Relaxed point defects in HfO2 (Pca21)

Each is one defect in a periodic cell, named by the atoms that it adds and removes. Nearby atoms may have rearranged, and its site needn't be the most stable one. Unless it was free, the lattice is the bulk crystal's, which may come from another functional.

One interstitial P atom (Hf32O64P, charge -1), loosely relaxed in r2SCAN:
97
Lattice="10.4936 0 0 5.2468 -10.0611 0 5.2468 0 -10.1195" pbc="T T T"
Hf 13.188 -6.239 -10.113
Hf 18.558 -6.249 -10.101
Hf 10.673 -3.865 -10.077
Hf 15.909 -3.844 -10.092
Hf 8.027 -1.181 -10.089
O 6.337 -0.674 -9.185
O 11.005 -7.242 -9.039
O 19.574 -9.831 -8.939
O 14.565 -4.79 -8.851
O 11.8 -0.231 -8.877
O 14.451 -9.841 -8.769
O 17.167 -5.25 -8.849
O 12.009 -5.042 -8.849
O 9.271 -4.832 -8.837
O 16.395 -7.923 -8.283
O 13.841 -7.056 -8.332
O 11.222 -2.857 -8.267
O 8.586 -2.182 -8.296
O 13.84 -2.14 -8.319
O 8.512 -7.173 -8.211
O 5.921 -2.971 -8.182
P 11.252 -8.424 -7.844
Hf 18.167 -8.929 -7.617
Hf 15.63 -6.121 -7.64
Hf 7.686 -3.851 -7.574
Hf 13.019 -3.826 -7.574
Hf 10.344 -1.22 -7.582
Hf 5.098 -1.095 -7.646
Hf 10.241 -6.137 -7.455
Hf 13.587 -8.617 -7.17
O 6.622 -0.231 -6.356
O 11.8 -0.249 -6.36
O 9.113 -9.882 -6.334
O 6.465 -5.265 -6.288
O 11.74 -5.255 -6.295
O 14.386 -4.872 -6.314
O 9.062 -4.84 -6.286
O 14.552 -10.034 -6.167
O 14.95 -7.382 -5.968
O 7.185 -7.915 -5.76
O 9.813 -2.261 -5.767
O 4.582 -2.174 -5.771
O 7.199 -2.908 -5.732
O 12.456 -2.904 -5.732
O 9.807 -7.108 -5.56
O 12.551 -7.949 -5.433
Hf 10.71 -8.882 -5.086
Hf 13.35 -1.204 -5.077
Hf 16.027 -8.962 -5.021
Hf 8.028 -6.219 -4.993
Hf 13.298 -6.133 -4.985
Hf 10.684 -3.887 -5.014
Hf 5.444 -3.846 -5.049
Hf 8.052 -1.223 -5.02
O 11.941 -0.218 -3.856
O 9.318 -9.88 -3.807
O 14.553 -9.872 -3.751
O 6.668 -5.209 -3.76
O 9.293 -4.841 -3.754
O 14.551 -4.841 -3.785
O 6.677 -0.196 -3.792
O 11.924 -5.226 -3.749
O 5.979 -7.88 -3.314
O 13.832 -7.173 -3.27
O 11.174 -7.922 -3.151
O 8.552 -7.186 -3.186
O 5.959 -2.855 -3.247
O 11.214 -2.881 -3.228
O 3.34 -2.178 -3.226
O 8.57 -2.207 -3.246
Hf 7.731 -8.92 -2.552
Hf 12.959 -8.862 -2.531
Hf 5.06 -6.242 -2.51
Hf 10.3 -6.23 -2.476
Hf 7.699 -3.876 -2.494
Hf 12.955 -3.851 -2.476
Hf 5.094 -1.179 -2.518
Hf 10.308 -1.208 -2.531
O 1.224 -0.184 -1.415
O 14.305 -9.955 -1.294
O 6.458 -0.191 -1.273
O 9.094 -9.882 -1.245
O 6.406 -5.256 -1.227
O 11.687 -5.228 -1.235
O 3.829 -4.877 -1.241
O 9.029 -4.882 -1.238
O 4.373 -7.353 -0.931
O 7.16 -7.943 -0.82
O 9.756 -2.222 -0.754
O 12.361 -7.912 -0.669
O 9.753 -7.206 -0.672
O 1.931 -2.884 -0.698
O 7.139 -2.873 -0.73
O 4.552 -2.192 -0.712
Hf 5.395 -8.988 -0.097
Hf 10.629 -8.903 -0.001
Hf 7.998 -1.175 -0.013

One interstitial P atom (Hf32O64P, charge +1), loosely relaxed in r2SCAN:
97
Lattice="10.4936 0 0 5.2468 -10.0611 0 5.2468 0 -10.1195" pbc="T T T"
Hf 8.053 -1.157 -10.079
Hf 13.24 -1.155 -10.101
O 19.674 -9.805 -8.887
O 11.861 -5.189 -8.887
O 17.125 -5.181 -8.872
O 9.233 -4.796 -8.869
O 14.513 -4.685 -8.891
O 6.416 -0.137 -8.878
O 14.531 -9.855 -8.793
O 11.862 -0.166 -8.839
O 11.049 -7.746 -8.631
O 13.806 -6.923 -8.374
O 8.463 -7.153 -8.292
O 11.199 -2.887 -8.312
O 5.956 -2.845 -8.27
O 8.556 -2.126 -8.283
O 13.765 -2.138 -8.282
O 16.261 -7.916 -8.208
P 11.587 -8.98 -7.712
Hf 15.627 -6.011 -7.663
Hf 18.181 -8.897 -7.563
Hf 10.237 -6.108 -7.596
Hf 12.948 -3.879 -7.598
Hf 7.695 -3.809 -7.558
Hf 10.372 -1.244 -7.554
Hf 4.976 -1.191 -7.533
Hf 13.962 -8.506 -7.261
O 9.034 -9.945 -6.295
O 6.474 -5.257 -6.328
O 11.71 -5.271 -6.341
O 9.088 -4.879 -6.342
O 14.355 -4.89 -6.345
O 11.765 -0.254 -6.301
O 14.544 -10.031 -6.157
O 6.517 -0.579 -6.169
O 15.012 -7.314 -5.885
O 9.806 -7.251 -5.843
O 12.412 -2.919 -5.768
O 4.493 -2.261 -5.765
O 9.787 -2.293 -5.809
O 7.175 -7.929 -5.727
O 7.231 -3.009 -5.679
O 12.545 -7.954 -5.649
Hf 10.72 -8.986 -5.151
Hf 8.071 -6.24 -5.056
Hf 13.275 -6.183 -5.016
Hf 5.44 -3.882 -5.042
Hf 10.677 -3.906 -5.048
Hf 8.057 -1.258 -5.009
Hf 13.292 -1.239 -5.031
Hf 16.023 -8.972 -4.948
O 9.327 -9.899 -3.8
O 6.658 -5.263 -3.799
O 11.919 -5.227 -3.782
O 9.295 -4.883 -3.811
O 14.529 -4.851 -3.807
O 11.94 -0.21 -3.768
O 14.554 -9.9 -3.735
O 6.69 -0.204 -3.749
O 11.2 -7.891 -3.275
O 8.59 -7.216 -3.255
O 13.846 -7.199 -3.262
O 5.959 -7.911 -3.211
O 5.946 -2.87 -3.241
O 11.205 -2.872 -3.247
O 3.341 -2.178 -3.205
O 8.595 -2.219 -3.209
Hf 12.92 -8.872 -2.56
Hf 7.744 -8.887 -2.516
Hf 5.07 -6.196 -2.545
Hf 10.331 -6.23 -2.527
Hf 7.687 -3.884 -2.538
Hf 12.947 -3.846 -2.511
Hf 5.094 -1.171 -2.523
Hf 10.317 -1.216 -2.508
O 14.284 -9.881 -1.286
O 6.436 -5.205 -1.284
O 11.701 -5.199 -1.265
O 3.839 -4.811 -1.273
O 9.074 -4.83 -1.291
O 1.216 -0.203 -1.273
O 9.084 -9.854 -1.225
O 6.445 -0.176 -1.25
O 7.122 -7.869 -0.784
O 4.457 -7.181 -0.792
O 12.365 -7.869 -0.702
O 9.758 -7.197 -0.719
O 1.916 -2.82 -0.702
O 7.14 -2.848 -0.73
O 4.521 -2.126 -0.669
O 9.77 -2.131 -0.684
Hf 5.291 -8.898 -0.214
Hf 7.992 -6.173 -0.066
Hf 10.653 -8.887 -0.013
Hf 13.257 -6.179 -0.017
Hf 5.412 -3.842 -0.017
Hf 10.66 -3.805 -0.017

One interstitial P atom (Hf32O64P, charge +3), loosely relaxed in r2SCAN:
97
Lattice="10.4936 0 0 5.2468 -10.0611 0 5.2468 0 -10.1195" pbc="T T T"
Hf 15.933 -8.88 -10.063
Hf 10.652 -3.858 -10.108
Hf 15.892 -3.891 -10.103
Hf 13.26 -1.231 -10.076
P 10.756 -9.093 -9.097
O 11.844 -5.293 -8.862
O 17.13 -5.223 -8.855
O 14.497 -4.858 -8.858
O 9.228 -4.805 -8.865
O 14.587 -9.888 -8.774
O 6.703 -0.079 -8.795
O 12.019 -0.148 -8.817
O 19.979 -9.917 -8.63
O 16.454 -7.878 -8.263
O 8.614 -7.241 -8.346
O 13.786 -7.221 -8.311
O 5.953 -2.878 -8.312
O 11.216 -2.873 -8.326
O 13.839 -2.193 -8.265
O 8.547 -2.142 -8.301
O 11.164 -8.04 -7.996
Hf 15.561 -6.196 -7.58
Hf 10.254 -6.135 -7.585
Hf 7.699 -3.853 -7.611
Hf 12.936 -3.91 -7.592
Hf 18.17 -8.849 -7.483
Hf 10.351 -1.219 -7.55
Hf 13.138 -8.876 -7.407
Hf 5.076 -1.38 -7.348
O 9.098 -4.849 -6.351
O 11.717 -5.265 -6.331
O 6.482 -5.236 -6.34
O 14.338 -4.865 -6.328
O 6.478 -0.207 -6.304
O 11.669 -0.186 -6.298
O 9.037 -9.921 -6.238
O 14.37 -9.91 -6.194
O 9.762 -7.218 -5.812
O 15.009 -7.237 -5.788
O 12.396 -2.874 -5.806
O 7.107 -2.833 -5.823
O 9.763 -2.221 -5.784
O 7.138 -7.881 -5.723
O 12.455 -7.931 -5.668
O 4.497 -2.228 -5.653
Hf 10.655 -8.899 -5.077
Hf 8.064 -6.202 -5.061
Hf 5.446 -3.91 -5.07
Hf 10.676 -3.897 -5.087
Hf 15.919 -8.903 -5.008
Hf 13.28 -6.209 -5.031
Hf 8.039 -1.228 -5.02
Hf 13.231 -1.195 -5.001
O 9.366 -9.903 -3.762
O 6.641 -5.222 -3.817
O 11.891 -5.241 -3.786
O 9.272 -4.833 -3.807
O 14.461 -4.768 -3.842
O 6.671 -0.227 -3.786
O 11.981 -0.085 -3.809
O 14.622 -9.849 -3.636
O 11.174 -7.89 -3.264
O 8.617 -7.194 -3.301
O 11.214 -2.866 -3.326
O 8.567 -2.201 -3.253
O 13.887 -7.211 -3.16
O 5.945 -2.908 -3.241
O 3.294 -2.132 -3.171
O 5.964 -7.82 -3.132
Hf 7.927 -8.912 -2.57
Hf 5.04 -5.936 -2.58
Hf 12.807 -8.893 -2.539
Hf 10.328 -6.188 -2.524
Hf 7.707 -3.88 -2.519
Hf 12.914 -3.83 -2.523
Hf 10.309 -1.341 -2.492
Hf 5.104 -1.223 -2.501
Hf 5.262 -8.613 -1.372
O 1.241 -0.239 -1.353
O 6.461 -5.162 -1.283
O 11.699 -5.201 -1.263
O 9.077 -4.861 -1.27
O 3.827 -4.739 -1.296
O 9.106 -9.872 -1.212
O 14.21 -9.907 -1.213
O 6.42 -0.182 -1.238
O 7.181 -7.856 -0.851
O 12.401 -7.864 -0.73
O 9.787 -7.22 -0.721
O 4.552 -6.949 -0.712
O 1.871 -2.839 -0.719
O 7.144 -2.837 -0.728
O 4.531 -2.163 -0.679
O 9.757 -2.207 -0.719
Hf 8.029 -6.238 -0.022
Hf 13.247 -6.176 -0.009
Hf 2.82 -1.192 -0.014

One interstitial P atom (Hf32O64P, charge +5), loosely relaxed in r2SCAN:
97
Lattice="10.4936 0 0 5.2468 -10.0611 0 5.2468 0 -10.1195" pbc="T T T"
Hf 10.676 -8.881 -10.063
Hf 13.163 -5.996 -10.098
Hf 10.661 -3.789 -10.114
Hf 13.471 -1.26 -10.032
Hf 16.634 -8.834 -9.933
P 13.879 -8.723 -9.949
O 12.66 -9.634 -9.167
O 14.97 -9.73 -9.082
O 15.104 -0.177 -8.896
O 17.719 -10.032 -8.751
O 11.882 -5.156 -8.809
O 17.186 -5.157 -8.828
O 14.519 -4.983 -8.849
O 9.295 -4.779 -8.823
O 13.818 -7.539 -8.706
O 8.644 -7.271 -8.467
O 6.103 -2.705 -8.531
O 11.249 -2.725 -8.373
O 11.228 -7.818 -8.252
O 13.928 -2.339 -8.29
O 8.588 -2.093 -8.336
O 16.622 -7.756 -8.189
Hf 10.249 -6.208 -7.575
Hf 7.712 -3.824 -7.583
Hf 15.613 -6.164 -7.548
Hf 12.88 -3.844 -7.505
Hf 10.313 -1.17 -7.539
Hf 5.087 -1.405 -7.372
Hf 18.316 -8.657 -7.224
Hf 12.897 -8.634 -7.197
O 14.233 -9.952 -6.369
O 6.395 -0.079 -6.429
O 6.396 -5.2 -6.295
O 11.611 -5.224 -6.294
O 8.993 -4.879 -6.281
O 14.294 -4.875 -6.309
O 11.596 -0.094 -6.321
O 9.005 -10.019 -6.248
O 14.63 -7.416 -6.137
O 9.447 -7.429 -5.981
O 6.937 -2.741 -5.951
O 9.678 -2.241 -5.882
O 12.292 -2.854 -5.798
O 12.117 -7.761 -5.608
O 17.41 -7.779 -5.615
O 4.396 -2.274 -5.649
Hf 15.756 -8.9 -5.056
Hf 7.97 -1.223 -5.084
Hf 10.515 -8.95 -4.999
Hf 7.985 -6.163 -4.958
Hf 13.221 -6.142 -5.003
Hf 5.364 -3.895 -4.978
Hf 10.567 -3.863 -5.034
Hf 13.176 -1.25 -4.975
O 6.565 -0.242 -3.855
O 14.432 -9.916 -3.817
O 11.82 -5.272 -3.764
O 9.264 -4.905 -3.762
O 14.455 -4.861 -3.786
O 11.774 -0.206 -3.83
O 9.179 -9.905 -3.697
O 6.617 -5.196 -3.747
O 13.868 -7.271 -3.384
O 8.553 -2.246 -3.375
O 8.571 -7.257 -3.255
O 11.185 -2.849 -3.313
O 11.137 -7.966 -3.222
O 5.895 -7.904 -3.203
O 5.936 -2.855 -3.215
O 3.283 -2.175 -3.175
Hf 7.586 -8.941 -2.652
Hf 12.942 -8.942 -2.608
Hf 12.884 -3.883 -2.559
Hf 10.338 -6.268 -2.545
Hf 5.035 -6.215 -2.497
Hf 7.702 -3.835 -2.488
Hf 5.078 -1.199 -2.496
Hf 10.273 -1.186 -2.534
O 9.08 -4.983 -1.263
O 3.833 -4.801 -1.273
O 1.105 -0.198 -1.261
O 14.288 -9.876 -1.23
O 11.646 -5.287 -1.238
O 6.441 -5.209 -1.235
O 6.48 -0.203 -1.244
O 8.795 -9.813 -1.118
O 12.559 -7.718 -0.932
O 9.746 -2.318 -0.861
O 12.339 -2.963 -0.807
O 7.367 -7.903 -0.686
O 4.642 -7.161 -0.707
O 7.178 -2.872 -0.7
O 4.479 -2.136 -0.722
O 9.762 -7.681 -0.549
Hf 13.356 -6.103 -0.001
Hf 10.649 -3.92 -0.01
Hf 2.698 -1.411 -0.009

One interstitial P atom (Hf32O64P, charge -2, atomic moments summing to 0.8 μB), loosely relaxed in r2SCAN:
97
Lattice="10.4936 0 0 5.2468 -10.0611 0 5.2468 0 -10.1195" pbc="T T T"
Hf 13.105 -6.268 -10.063
Hf 18.557 -6.239 -10.113
Hf 15.896 -3.859 -10.084
Hf 10.678 -3.841 -10.075
Hf 8.011 -1.173 -10.096
O 11.142 -7.014 -9.251
O 6.388 -0.603 -9.127
O 19.588 -9.842 -8.927
O 17.168 -5.246 -8.855
O 9.26 -4.798 -8.859
O 11.813 -0.214 -8.866
O 14.455 -9.833 -8.774
O 12.047 -4.931 -8.849
O 14.578 -4.795 -8.828
O 16.413 -7.914 -8.296
O 8.526 -7.166 -8.274
O 13.833 -7.073 -8.315
O 11.223 -2.818 -8.257
O 8.58 -2.176 -8.291
O 13.852 -2.131 -8.314
O 5.932 -2.956 -8.185
P 11.163 -8.393 -7.77
Hf 18.187 -8.92 -7.624
Hf 15.626 -6.138 -7.642
Hf 7.693 -3.854 -7.578
Hf 10.329 -1.202 -7.579
Hf 5.122 -1.081 -7.624
Hf 10.301 -6.131 -7.534
Hf 13.048 -3.792 -7.547
Hf 13.481 -8.638 -7.181
O 11.782 -0.244 -6.353
O 9.09 -9.91 -6.322
O 6.471 -5.286 -6.301
O 11.75 -5.255 -6.301
O 14.391 -4.889 -6.305
O 9.083 -4.849 -6.298
O 6.624 -0.387 -6.254
O 14.511 -10.028 -6.174
O 14.931 -7.404 -5.985
O 7.181 -7.918 -5.778
O 9.816 -2.26 -5.76
O 4.558 -2.214 -5.779
O 7.223 -2.964 -5.707
O 12.446 -2.908 -5.711
O 9.815 -7.133 -5.588
O 12.554 -7.97 -5.424
Hf 10.727 -8.917 -5.104
Hf 5.456 -3.867 -5.053
Hf 13.345 -1.214 -5.063
Hf 16.006 -8.965 -5.034
Hf 8.06 -6.233 -5.017
Hf 13.289 -6.142 -4.994
Hf 10.675 -3.902 -5.017
Hf 8.058 -1.251 -4.995
O 11.936 -0.23 -3.851
O 9.33 -9.905 -3.811
O 6.672 -5.232 -3.768
O 11.924 -5.226 -3.754
O 9.295 -4.857 -3.752
O 14.551 -4.849 -3.79
O 14.565 -9.886 -3.748
O 6.697 -0.197 -3.746
O 5.974 -7.887 -3.334
O 13.835 -7.177 -3.295
O 5.954 -2.862 -3.256
O 8.559 -7.213 -3.216
O 11.203 -2.884 -3.221
O 3.337 -2.183 -3.213
O 8.577 -2.224 -3.213
O 11.175 -7.919 -3.148
Hf 7.729 -8.94 -2.573
Hf 12.968 -8.851 -2.511
Hf 5.059 -6.244 -2.524
Hf 10.279 -6.25 -2.457
Hf 7.695 -3.897 -2.487
Hf 12.943 -3.852 -2.479
Hf 5.107 -1.182 -2.509
Hf 10.311 -1.202 -2.502
O 1.226 -0.192 -1.382
O 14.295 -9.958 -1.285
O 9.09 -9.887 -1.254
O 3.821 -4.878 -1.256
O 6.447 -0.182 -1.251
O 6.385 -5.23 -1.243
O 11.674 -5.227 -1.239
O 9.01 -4.88 -1.223
O 14.829 -7.38 -0.974
O 7.18 -7.953 -0.882
O 12.342 -7.894 -0.679
O 9.726 -7.211 -0.663
O 1.926 -2.883 -0.694
O 7.133 -2.846 -0.748
O 4.551 -2.181 -0.704
O 9.766 -2.216 -0.723
Hf 5.435 -8.9 -0.046
Hf 10.623 -8.898 0
Hf 8.009 -1.163 -0.005

One interstitial P atom (Hf32O64P, atomic moments summing to 0.7 μB), loosely relaxed in r2SCAN:
97
Lattice="10.4936 0 0 5.2468 -10.0611 0 5.2468 0 -10.1195" pbc="T T T"
Hf 13.288 -6.242 -10.096
Hf 18.545 -6.225 -10.067
Hf 15.918 -3.876 -10.116
Hf 10.701 -3.878 -10.043
P 11.005 -7.338 -9.063
O 19.785 -9.86 -8.952
O 14.534 -9.869 -8.877
O 12.146 -4.921 -8.913
O 11.905 -0.191 -8.89
O 6.641 -0.114 -8.925
O 17.182 -5.22 -8.835
O 14.635 -4.875 -8.821
O 9.256 -4.737 -8.764
O 16.423 -7.904 -8.311
O 13.769 -7.218 -8.264
O 5.953 -2.822 -8.327
O 11.201 -2.809 -8.265
O 8.548 -2.108 -8.26
O 13.835 -2.137 -8.347
O 8.512 -7.166 -8.2
Hf 18.174 -8.901 -7.611
Hf 15.59 -6.207 -7.566
Hf 7.656 -3.81 -7.587
Hf 10.336 -1.161 -7.593
Hf 5.083 -1.129 -7.635
Hf 13.015 -8.949 -7.533
O 11.178 -7.875 -7.475
Hf 13.022 -3.784 -7.534
Hf 10.137 -6.045 -7.28
O 9.117 -9.84 -6.381
O 6.502 -0.235 -6.354
O 11.733 -0.185 -6.367
O 14.363 -9.882 -6.34
O 6.421 -5.201 -6.304
O 11.689 -5.179 -6.288
O 14.319 -4.849 -6.291
O 8.97 -4.759 -6.202
O 7.169 -7.899 -5.777
O 15.054 -7.199 -5.765
O 7.125 -2.847 -5.766
O 4.517 -2.183 -5.85
O 12.4 -2.835 -5.724
O 9.805 -2.151 -5.739
O 12.558 -8.01 -5.516
O 9.74 -7.109 -5.537
Hf 10.704 -8.863 -5.098
Hf 15.917 -8.902 -5.076
Hf 8.028 -1.183 -5.071
Hf 13.316 -1.16 -5.078
Hf 7.96 -6.218 -4.957
Hf 13.307 -6.212 -5.008
Hf 5.394 -3.84 -5.047
Hf 10.672 -3.824 -4.981
O 11.884 -0.224 -3.87
O 9.306 -9.883 -3.849
O 14.513 -9.885 -3.842
O 6.627 -5.218 -3.752
O 11.916 -5.236 -3.763
O 14.537 -4.851 -3.758
O 6.639 -0.211 -3.816
O 9.277 -4.839 -3.738
O 5.95 -7.927 -3.286
O 5.951 -2.864 -3.254
O 3.337 -2.187 -3.258
O 8.574 -2.222 -3.286
O 11.158 -7.918 -3.203
O 8.539 -7.18 -3.181
O 13.826 -7.184 -3.207
O 11.223 -2.918 -3.195
Hf 7.744 -8.934 -2.601
Hf 12.913 -8.874 -2.58
Hf 10.296 -1.248 -2.634
Hf 5.087 -6.241 -2.511
Hf 10.314 -6.207 -2.506
Hf 7.688 -3.883 -2.5
Hf 12.989 -3.893 -2.482
Hf 5.087 -1.181 -2.537
O 14.281 -9.975 -1.395
O 1.323 -0.396 -1.412
O 9.117 -9.894 -1.296
O 6.46 -0.185 -1.291
O 6.449 -5.268 -1.227
O 11.713 -5.248 -1.245
O 3.86 -4.91 -1.206
O 9.076 -4.832 -1.23
O 7.207 -7.992 -0.89
O 4.518 -7.346 -0.809
O 7.146 -2.84 -0.766
O 12.431 -7.903 -0.701
O 9.795 -7.199 -0.687
O 1.972 -2.926 -0.664
O 4.56 -2.192 -0.705
O 9.815 -2.161 -0.732
Hf 5.398 -9.215 -0.308
Hf 10.671 -8.894 -0.024
Hf 2.841 -1.207 -0.016
Hf 8.01 -1.192 -0.036

One interstitial P atom (Hf32O64P, charge +2, atomic moments summing to 0.7 μB), loosely relaxed in r2SCAN:
97
Lattice="10.4936 0 0 5.2468 -10.0611 0 5.2468 0 -10.1195" pbc="T T T"
Hf 8.065 -1.174 -10.089
O 19.682 -9.856 -8.87
O 11.819 -5.223 -8.899
O 17.122 -5.187 -8.882
O 9.223 -4.812 -8.87
O 14.499 -4.669 -8.908
O 14.565 -9.873 -8.814
O 6.407 -0.194 -8.836
O 11.87 -0.15 -8.847
O 11.057 -7.889 -8.459
O 8.464 -7.175 -8.299
O 13.748 -6.851 -8.321
O 5.937 -2.879 -8.281
O 11.179 -2.902 -8.323
O 13.714 -2.168 -8.291
O 8.553 -2.125 -8.286
O 16.191 -7.904 -8.197
Hf 15.625 -5.949 -7.664
P 11.806 -9.135 -7.644
Hf 18.185 -8.905 -7.553
Hf 10.245 -6.144 -7.6
Hf 12.908 -3.919 -7.602
Hf 7.708 -3.818 -7.569
Hf 4.897 -1.292 -7.586
Hf 10.375 -1.264 -7.549
Hf 14.14 -8.459 -7.323
O 9.057 -9.914 -6.318
O 11.704 -5.265 -6.346
O 6.477 -5.217 -6.326
O 9.083 -4.879 -6.346
O 14.357 -4.86 -6.344
O 6.473 -0.382 -6.333
O 11.754 -0.242 -6.294
O 14.511 -10.017 -6.159
O 15.04 -7.29 -5.859
O 9.803 -7.236 -5.819
O 12.408 -2.903 -5.781
O 9.784 -2.285 -5.805
O 4.506 -2.221 -5.767
O 7.179 -7.921 -5.728
O 12.521 -7.944 -5.689
O 7.188 -2.911 -5.731
Hf 10.679 -8.913 -5.069
Hf 8.061 -6.228 -5.049
Hf 13.275 -6.197 -5.032
Hf 5.434 -3.868 -5.034
Hf 10.679 -3.906 -5.048
Hf 8.078 -1.241 -5.011
Hf 13.288 -1.219 -5.036
Hf 16.029 -8.959 -4.92
O 9.313 -9.892 -3.792
O 6.657 -5.245 -3.807
O 11.917 -5.236 -3.794
O 9.29 -4.877 -3.813
O 14.528 -4.853 -3.809
O 6.682 -0.205 -3.813
O 14.561 -9.899 -3.725
O 11.945 -0.203 -3.749
O 11.197 -7.9 -3.254
O 13.845 -7.209 -3.261
O 5.968 -7.901 -3.193
O 8.588 -7.214 -3.245
O 5.952 -2.865 -3.25
O 11.203 -2.875 -3.244
O 3.34 -2.184 -3.229
O 8.597 -2.204 -3.23
Hf 12.94 -8.887 -2.563
Hf 7.734 -8.875 -2.482
Hf 5.068 -6.191 -2.538
Hf 10.326 -6.216 -2.523
Hf 7.69 -3.875 -2.538
Hf 12.949 -3.855 -2.528
Hf 5.081 -1.184 -2.533
Hf 10.33 -1.214 -2.491
O 14.291 -9.871 -1.272
O 6.449 -5.211 -1.293
O 11.709 -5.21 -1.275
O 3.839 -4.82 -1.279
O 9.087 -4.827 -1.301
O 6.456 -0.193 -1.28
O 9.093 -9.858 -1.23
O 1.214 -0.197 -1.241
O 4.485 -7.176 -0.75
O 7.122 -7.88 -0.72
O 12.375 -7.883 -0.705
O 9.756 -7.197 -0.707
O 7.134 -2.858 -0.734
O 1.913 -2.824 -0.714
O 4.513 -2.141 -0.692
O 9.761 -2.133 -0.682
Hf 5.294 -8.901 -0.145
Hf 7.997 -6.167 -0.06
Hf 10.663 -8.897 -0.044
Hf 13.261 -6.186 -0.021
Hf 5.399 -3.862 -0.027
Hf 10.661 -3.817 -0.047
Hf 7.977 -1.156 -0.001

One interstitial P atom (Hf32O64P, charge +4, atomic moments summing to 0.7 μB), loosely relaxed in r2SCAN:
97
Lattice="10.4936 0 0 5.2468 -10.0611 0 5.2468 0 -10.1195" pbc="T T T"
Hf 10.561 -8.926 -10.056
Hf 18.592 -6.159 -10.102
Hf 15.93 -3.892 -10.111
Hf 10.611 -3.778 -10.109
Hf 7.936 -1.274 -10.087
Hf 13.346 -1.26 -10.107
Hf 16.364 -8.948 -10.043
P 13.765 -8.478 -9.972
O 14.615 -9.685 -8.911
O 17.17 -5.223 -8.865
O 14.513 -4.895 -8.871
O 9.283 -4.821 -8.853
O 19.789 -9.911 -8.805
O 11.861 -5.145 -8.825
O 6.608 -0.285 -8.788
O 12.016 -0.204 -8.804
O 13.7 -7.365 -8.599
O 11.163 -7.91 -8.302
O 16.548 -7.871 -8.272
O 8.599 -7.219 -8.331
O 5.963 -2.896 -8.322
O 11.194 -2.811 -8.316
O 13.847 -2.229 -8.313
O 8.577 -2.131 -8.331
Hf 10.295 -6.217 -7.564
Hf 15.622 -6.205 -7.595
Hf 7.707 -3.856 -7.582
Hf 12.789 -8.968 -7.46
Hf 18.263 -8.875 -7.476
Hf 12.922 -3.831 -7.525
Hf 5.058 -1.241 -7.549
Hf 10.328 -1.18 -7.542
O 14.328 -4.882 -6.357
O 14.265 -9.927 -6.345
O 6.448 -5.256 -6.349
O 11.69 -5.231 -6.318
O 9.062 -4.867 -6.326
O 6.391 -0.204 -6.273
O 11.666 -0.18 -6.317
O 9.06 -9.922 -6.241
O 14.951 -7.274 -5.933
O 12.334 -7.895 -5.763
O 9.739 -7.243 -5.79
O 7.139 -2.881 -5.795
O 12.38 -2.867 -5.772
O 4.503 -2.226 -5.76
O 9.768 -2.197 -5.811
O 7.143 -7.915 -5.702
Hf 15.852 -8.899 -5.089
Hf 13.277 -6.217 -5.08
Hf 5.398 -3.899 -5.08
Hf 10.633 -3.868 -5.068
Hf 10.609 -8.9 -4.987
Hf 8.029 -6.213 -5.045
Hf 8.016 -1.217 -5.044
Hf 13.271 -1.222 -5.017
O 14.52 -9.892 -3.803
O 11.868 -5.261 -3.808
O 6.638 -5.229 -3.803
O 14.493 -4.852 -3.82
O 9.264 -4.849 -3.816
O 6.647 -0.206 -3.793
O 11.859 -0.227 -3.817
O 9.25 -9.895 -3.688
O 5.941 -7.881 -3.27
O 13.845 -7.228 -3.313
O 5.959 -2.869 -3.275
O 11.194 -2.878 -3.259
O 8.579 -2.184 -3.251
O 11.2 -7.916 -3.196
O 8.605 -7.213 -3.233
O 3.331 -2.189 -3.211
Hf 7.621 -8.899 -2.682
Hf 12.996 -8.923 -2.585
Hf 10.363 -6.175 -2.622
Hf 7.696 -3.86 -2.572
Hf 12.924 -3.886 -2.562
Hf 5.117 -1.245 -2.552
Hf 5.049 -6.198 -2.541
Hf 10.324 -1.184 -2.523
O 11.685 -5.285 -1.263
O 6.42 -5.174 -1.276
O 9.122 -4.885 -1.312
O 3.83 -4.812 -1.273
O 6.507 -0.256 -1.277
O 1.185 -0.107 -1.255
O 14.314 -9.896 -1.245
O 8.899 -9.627 -1.077
O 12.506 -7.854 -0.773
O 7.278 -7.76 -0.723
O 4.6 -7.204 -0.731
O 1.902 -2.897 -0.746
O 7.177 -2.915 -0.71
O 9.812 -2.204 -0.723
O 4.515 -2.058 -0.714
O 9.681 -7.462 -0.45
Hf 7.92 -5.861 -0.008
